Relaxed structures from a DFT study of SiH3Cl adsorbed on fluorinated α-Al2O3(0001), with 15.3 bridging F per nm²

They can include metastable forms and reference structures, such as a clean host or a free molecule. Learned potentials proposed many of the starting structures, and made any amorphous part.

A slab (Al42ClF42H3O42Si), relaxed in r2SCAN+rVV10 with the first 28 atoms held:
131
Lattice="12.5758 0 0 -6.2879 10.891 0 0 0 23" pbc="T T F"
F 10.91 0.639 5
F 1.387 1.123 5.001
F 3.873 1.349 5.001
F 6.419 2.195 5.001
F 9.472 2.679 5
F -0.618 2.905 5
F 1.928 3.751 5
F 4.981 4.235 5
F 7.466 4.461 5
F -2.563 5.307 5
F 0.489 5.791 5
F 2.975 6.017 5
F 5.521 6.863 5
F -4.002 7.347 5
F -1.516 7.573 5
F 1.03 8.419 5.001
F 4.082 8.903 5
F 6.568 9.129 5
F -3.462 9.975 5
F -0.409 10.459 5
F 2.077 10.684 5
Al 5.391 1.038 5.824
Al 0.899 2.593 5.824
Al 8.984 4.149 5.824
Al 4.492 5.705 5.824
Al 0.001 7.261 5.824
Al -4.49 8.817 5.824
Al 3.594 10.373 5.824
Al 2.696 0.519 6.153
Al 10.78 2.074 6.153
Al 6.289 3.631 6.153
Al 1.797 5.186 6.152
Al -2.694 6.742 6.152
Al 5.39 8.299 6.152
Al 0.899 9.854 6.153
O 4.28 0.076 7.066
O 6.779 0.557 7.067
O 9.605 0.924 7.066
O -0.212 1.632 7.066
O 2.287 2.112 7.066
O 5.114 2.48 7.067
O 7.873 3.188 7.067
O 10.371 3.668 7.066
O 0.622 4.036 7.066
O 3.381 4.744 7.066
O 5.88 5.224 7.066
O 8.707 5.592 7.065
O -1.11 6.3 7.066
O 1.388 6.779 7.066
O 4.215 7.148 7.066
O 6.975 7.856 7.066
O -3.103 8.336 7.066
O -0.276 8.703 7.066
O 2.483 9.412 7.066
O 4.982 9.891 7.066
O -4.768 10.259 7.066
Al 0.001 0 7.881
Al 8.086 1.556 7.885
Al 3.594 3.112 7.882
Al -0.897 4.668 7.881
Al 7.187 6.224 7.879
Al 2.695 7.78 7.881
Al -1.796 9.336 7.882
Al 5.391 1.037 8.427
Al 0.9 2.593 8.426
Al 8.983 4.149 8.426
Al 4.492 5.706 8.425
Al 0 7.261 8.426
Al -4.49 8.817 8.426
Al 3.594 10.373 8.426
O 8.362 0.113 9.243
O 11.189 0.482 9.242
O 1.113 0.961 9.243
O 3.871 1.669 9.243
O 6.697 2.039 9.244
O 9.197 2.517 9.242
O -0.621 3.225 9.242
O 2.206 3.594 9.243
O 4.705 4.074 9.241
O 7.463 4.782 9.24
O -2.286 5.15 9.243
O 0.214 5.629 9.243
O 2.972 6.336 9.243
O 5.798 6.707 9.241
O 8.299 7.185 9.243
O -1.52 7.891 9.243
O 1.307 8.262 9.242
O 3.807 8.741 9.243
O 6.566 9.448 9.243
O -3.184 9.817 9.243
O -0.685 10.295 9.241
Al 2.696 0.519 10.165
Al 10.78 2.074 10.163
Al 6.287 3.632 10.158
Al 1.798 5.186 10.164
Al -2.694 6.742 10.163
Al 5.39 8.299 10.164
Al 0.899 9.854 10.164
Al 0.001 0 10.477
Al 8.085 1.555 10.484
Al 3.595 3.112 10.478
Al -0.897 4.668 10.476
Al 7.186 6.226 10.473
Al 2.695 7.78 10.477
Al -1.796 9.335 10.477
F 7.049 0.399 11.305
F 9.603 1.242 11.309
F -0.484 1.47 11.311
F 2.567 1.957 11.313
F 5.112 2.802 11.311
F 7.605 3.037 11.304
F -1.925 3.512 11.31
F 0.617 4.355 11.312
F 3.109 4.58 11.312
F 6.156 5.071 11.307
F 8.698 5.91 11.314
F -1.387 6.133 11.314
F 1.667 6.625 11.312
F 4.21 7.466 11.312
F 6.7 7.692 11.312
F -2.825 8.179 11.312
F -0.282 9.019 11.311
F 2.209 9.248 11.312
F 5.26 9.737 11.312
F -4.772 10.578 11.312
F -2.282 10.803 11.312
H 9.383 4.078 13.702
H 6.991 4.426 13.948
Cl 7.866 1.691 14.291
Si 8.176 3.717 14.473
H 8.366 4.024 15.906

A slab (Al42ClF42H3O42Si), relaxed in r2SCAN+rVV10 with the first 28 atoms held:
131
Lattice="12.5758 0 0 -6.2879 10.891 0 0 0 23" pbc="T T F"
F 10.91 0.639 5
F 1.387 1.123 5.001
F 3.873 1.349 5.001
F 6.419 2.195 5.001
F 9.472 2.679 5
F -0.618 2.905 5
F 1.928 3.751 5
F 4.981 4.235 5
F 7.466 4.461 5
F -2.563 5.307 5
F 0.489 5.791 5
F 2.975 6.017 5
F 5.521 6.863 5
F -4.002 7.347 5
F -1.516 7.573 5
F 1.03 8.419 5.001
F 4.082 8.903 5
F 6.568 9.129 5
F -3.462 9.975 5
F -0.409 10.459 5
F 2.077 10.684 5
Al 5.391 1.038 5.824
Al 0.899 2.593 5.824
Al 8.984 4.149 5.824
Al 4.492 5.705 5.824
Al 0.001 7.261 5.824
Al -4.49 8.817 5.824
Al 3.594 10.373 5.824
Al 2.696 0.519 6.153
Al 10.78 2.075 6.152
Al 6.289 3.631 6.153
Al 1.797 5.186 6.152
Al -2.694 6.742 6.152
Al 5.391 8.298 6.152
Al 0.899 9.854 6.152
O 4.28 0.076 7.066
O 6.778 0.556 7.066
O 9.604 0.924 7.066
O -0.212 1.632 7.065
O 2.287 2.112 7.066
O 5.113 2.48 7.066
O 7.873 3.188 7.066
O 10.371 3.667 7.065
O 0.622 4.036 7.066
O 3.381 4.744 7.065
O 5.88 5.224 7.066
O 8.707 5.591 7.066
O -1.109 6.3 7.066
O 1.389 6.78 7.066
O 4.215 7.148 7.066
O 6.975 7.856 7.066
O -3.103 8.336 7.066
O -0.276 8.704 7.066
O 2.483 9.412 7.066
O 4.981 9.892 7.065
O -4.767 10.259 7.066
Al 0.001 0 7.879
Al 8.085 1.556 7.881
Al 3.594 3.112 7.881
Al -0.898 4.668 7.881
Al 7.188 6.224 7.884
Al 2.696 7.78 7.881
Al -1.795 9.335 7.881
Al 5.39 1.037 8.425
Al 0.899 2.594 8.425
Al 8.983 4.149 8.425
Al 4.493 5.705 8.426
Al 0.002 7.261 8.425
Al -4.49 8.816 8.425
Al 3.593 10.374 8.425
O 8.361 0.113 9.242
O 11.188 0.484 9.241
O 1.113 0.961 9.241
O 3.87 1.667 9.242
O 6.697 2.038 9.241
O 9.197 2.517 9.241
O -0.621 3.224 9.241
O 2.206 3.594 9.242
O 4.705 4.072 9.24
O 7.463 4.78 9.241
O -2.284 5.15 9.239
O 0.216 5.629 9.241
O 2.973 6.336 9.242
O 5.799 6.707 9.243
O 8.298 7.185 9.241
O -1.519 7.892 9.241
O 1.308 8.262 9.242
O 3.807 8.741 9.24
O 6.565 9.449 9.239
O -3.185 9.817 9.242
O -0.684 10.296 9.242
Al 2.696 0.518 10.161
Al 10.779 2.076 10.162
Al 6.288 3.63 10.161
Al 1.798 5.186 10.163
Al -2.693 6.741 10.16
Al 5.39 8.299 10.156
Al 0.899 9.854 10.163
Al -0.001 0.002 10.472
Al 8.085 1.557 10.476
Al 3.594 3.111 10.476
Al -0.896 4.668 10.476
Al 7.188 6.221 10.484
Al 2.697 7.779 10.477
Al -1.796 9.335 10.476
F 7.056 0.401 11.311
F 9.6 1.243 11.31
F -0.486 1.469 11.311
F 2.565 1.956 11.31
F 5.108 2.796 11.309
F 7.599 3.025 11.31
F -1.926 3.514 11.31
F 0.618 4.354 11.31
F 3.109 4.58 11.31
F 6.15 5.067 11.303
F 8.708 5.905 11.303
F -1.381 6.138 11.308
F 1.669 6.624 11.311
F 4.214 7.469 11.311
F 6.707 7.702 11.305
F -2.825 8.179 11.31
F -0.282 9.022 11.311
F 2.21 9.248 11.311
F 5.259 9.738 11.307
F -4.776 10.578 11.311
F -2.284 10.801 11.312
H -4.304 8.886 13.693
H 5.858 8.831 13.965
Cl 7.173 6.275 14.27
Si 7.15 8.323 14.471
H 7.303 8.642 15.905

A slab (Al42ClF42H3O42Si), relaxed in r2SCAN+rVV10 with the first 28 atoms held:
131
Lattice="12.5758 0 0 -6.2879 10.891 0 0 0 23" pbc="T T F"
F 10.91 0.639 5
F 1.387 1.123 5.001
F 3.873 1.349 5.001
F 6.419 2.195 5.001
F 9.472 2.679 5
F -0.618 2.905 5
F 1.928 3.751 5
F 4.981 4.235 5
F 7.466 4.461 5
F -2.563 5.307 5
F 0.489 5.791 5
F 2.975 6.017 5
F 5.521 6.863 5
F -4.002 7.347 5
F -1.516 7.573 5
F 1.03 8.419 5.001
F 4.082 8.903 5
F 6.568 9.129 5
F -3.462 9.975 5
F -0.409 10.459 5
F 2.077 10.684 5
Al 5.391 1.038 5.824
Al 0.899 2.593 5.824
Al 8.984 4.149 5.824
Al 4.492 5.705 5.824
Al 0.001 7.261 5.824
Al -4.49 8.817 5.824
Al 3.594 10.373 5.824
Al 2.696 0.518 6.153
Al 10.78 2.075 6.152
Al 6.289 3.631 6.153
Al 1.797 5.186 6.152
Al -2.694 6.742 6.152
Al 5.391 8.298 6.152
Al 0.899 9.854 6.152
O 4.28 0.076 7.066
O 6.778 0.556 7.066
O 9.605 0.924 7.066
O -0.211 1.632 7.066
O 2.287 2.112 7.066
O 5.113 2.48 7.066
O 7.873 3.188 7.066
O 10.371 3.667 7.065
O 0.622 4.036 7.066
O 3.381 4.744 7.065
O 5.88 5.224 7.066
O 8.706 5.591 7.066
O -1.109 6.3 7.066
O 1.389 6.78 7.066
O 4.215 7.148 7.066
O 6.975 7.856 7.066
O -3.103 8.336 7.065
O -0.276 8.703 7.066
O 2.483 9.412 7.066
O 4.981 9.892 7.066
O -4.767 10.259 7.066
Al 0.001 0 7.881
Al 8.085 1.556 7.881
Al 3.594 3.112 7.879
Al -0.898 4.668 7.881
Al 7.187 6.224 7.884
Al 2.696 7.78 7.881
Al -1.796 9.335 7.881
Al 5.39 1.036 8.425
Al 0.899 2.593 8.425
Al 8.983 4.15 8.426
Al 4.493 5.706 8.425
Al 0.001 7.261 8.425
Al -4.491 8.817 8.425
Al 3.594 10.373 8.426
O 8.362 0.113 9.242
O 11.188 0.484 9.242
O 1.113 0.962 9.242
O 3.87 1.668 9.241
O 6.697 2.038 9.241
O 9.196 2.518 9.242
O -0.621 3.224 9.242
O 2.206 3.594 9.241
O 4.705 4.072 9.239
O 7.463 4.78 9.242
O -2.283 5.15 9.239
O 0.216 5.629 9.241
O 2.973 6.336 9.242
O 5.799 6.705 9.242
O 8.299 7.185 9.24
O -1.519 7.892 9.241
O 1.308 8.262 9.242
O 3.808 8.74 9.241
O 6.564 9.45 9.239
O -3.184 9.817 9.242
O -0.684 10.296 9.242
Al 2.695 0.518 10.162
Al 10.78 2.075 10.163
Al 6.288 3.629 10.156
Al 1.797 5.187 10.161
Al -2.693 6.742 10.161
Al 5.391 8.299 10.161
Al 0.899 9.854 10.163
Al 0 0.001 10.476
Al 8.085 1.557 10.477
Al 3.593 3.11 10.472
Al -0.897 4.668 10.476
Al 7.189 6.226 10.483
Al 2.697 7.78 10.476
Al -1.796 9.335 10.477
F 7.056 0.402 11.311
F 9.599 1.244 11.312
F -0.485 1.469 11.311
F 2.566 1.957 11.311
F 5.107 2.798 11.309
F 7.596 3.026 11.311
F -1.926 3.514 11.31
F 0.618 4.354 11.31
F 3.109 4.578 11.31
F 6.15 5.067 11.305
F 8.708 5.904 11.302
F -1.38 6.138 11.308
F 1.67 6.624 11.312
F 4.212 7.465 11.311
F 6.704 7.701 11.302
F -2.825 8.179 11.31
F -0.281 9.022 11.311
F 2.21 9.248 11.311
F 5.257 9.738 11.308
F -4.773 10.578 11.31
F -2.282 10.804 11.311
H 4.396 5.459 13.724
H 5.938 3.6 13.99
Cl 7.138 6.217 14.252
Si 5.546 4.935 14.488
H 5.223 4.872 15.929

A slab (Al42ClF42H3O42Si), relaxed in r2SCAN+rVV10 with the first 28 atoms held:
131
Lattice="12.5758 0 0 -6.2879 10.891 0 0 0 23" pbc="T T F"
F 10.91 0.639 5
F 1.387 1.123 5.001
F 3.873 1.349 5.001
F 6.419 2.195 5.001
F 9.472 2.679 5
F -0.618 2.905 5
F 1.928 3.751 5
F 4.981 4.235 5
F 7.466 4.461 5
F -2.563 5.307 5
F 0.489 5.791 5
F 2.975 6.017 5
F 5.521 6.863 5
F -4.002 7.347 5
F -1.516 7.573 5
F 1.03 8.419 5.001
F 4.082 8.903 5
F 6.568 9.129 5
F -3.462 9.975 5
F -0.409 10.459 5
F 2.077 10.684 5
Al 5.391 1.038 5.824
Al 0.899 2.593 5.824
Al 8.984 4.149 5.824
Al 4.492 5.705 5.824
Al 0.001 7.261 5.824
Al -4.49 8.817 5.824
Al 3.594 10.373 5.824
Al 2.696 0.519 6.153
Al 10.78 2.075 6.152
Al 6.289 3.631 6.153
Al 1.797 5.186 6.152
Al -2.694 6.742 6.152
Al 5.39 8.298 6.152
Al 0.899 9.854 6.153
O 4.28 0.076 7.066
O 6.778 0.556 7.066
O 9.605 0.924 7.066
O -0.211 1.632 7.065
O 2.287 2.112 7.066
O 5.113 2.48 7.066
O 7.873 3.188 7.066
O 10.372 3.668 7.066
O 0.622 4.036 7.066
O 3.381 4.744 7.066
O 5.88 5.224 7.066
O 8.707 5.592 7.065
O -1.11 6.3 7.066
O 1.388 6.779 7.066
O 4.215 7.148 7.066
O 6.975 7.856 7.065
O -3.103 8.336 7.066
O -0.276 8.703 7.066
O 2.483 9.412 7.066
O 4.982 9.891 7.065
O -4.767 10.259 7.066
Al 0.001 0 7.879
Al 8.085 1.556 7.884
Al 3.594 3.112 7.881
Al -0.897 4.668 7.88
Al 7.187 6.224 7.88
Al 2.695 7.779 7.881
Al -1.795 9.336 7.881
Al 5.391 1.037 8.426
Al 0.9 2.593 8.425
Al 8.983 4.149 8.426
Al 4.492 5.705 8.425
Al 0.001 7.261 8.426
Al -4.49 8.816 8.425
Al 3.593 10.373 8.425
O 8.362 0.113 9.243
O 11.19 0.483 9.24
O 1.113 0.961 9.242
O 3.87 1.669 9.242
O 6.697 2.039 9.241
O 9.197 2.517 9.242
O -0.62 3.224 9.241
O 2.206 3.594 9.242
O 4.705 4.073 9.241
O 7.463 4.782 9.24
O -2.286 5.149 9.242
O 0.214 5.629 9.242
O 2.972 6.337 9.242
O 5.798 6.707 9.241
O 8.299 7.185 9.242
O -1.52 7.891 9.242
O 1.308 8.262 9.242
O 3.807 8.741 9.242
O 6.565 9.448 9.241
O -3.184 9.818 9.242
O -0.685 10.295 9.24
Al 2.697 0.519 10.163
Al 10.781 2.075 10.156
Al 6.289 3.631 10.162
Al 1.798 5.187 10.163
Al -2.694 6.742 10.163
Al 5.39 8.298 10.161
Al 0.898 9.854 10.162
Al 0.002 0 10.473
Al 8.082 1.556 10.483
Al 3.595 3.112 10.477
Al -0.898 4.668 10.476
Al 7.187 6.224 10.476
Al 2.695 7.781 10.477
Al -1.796 9.335 10.476
F 7.046 0.399 11.302
F 9.605 1.238 11.306
F -0.485 1.467 11.31
F 2.565 1.957 11.311
F 5.109 2.799 11.31
F 7.602 3.032 11.305
F -1.926 3.51 11.309
F 0.616 4.354 11.311
F 3.108 4.58 11.311
F 6.156 5.071 11.309
F 8.701 5.91 11.31
F -1.384 6.135 11.311
F 1.667 6.625 11.311
F 4.21 7.468 11.312
F 6.701 7.693 11.31
F -2.825 8.18 11.311
F -0.281 9.019 11.309
F 2.21 9.25 11.311
F 5.261 9.737 11.309
F -4.773 10.579 11.312
F -2.282 10.803 11.311
H 4.177 10.683 13.756
H 10.897 2.177 13.944
Cl 8.129 1.417 14.274
Si 10.139 1.033 14.49
H 10.419 0.868 15.931
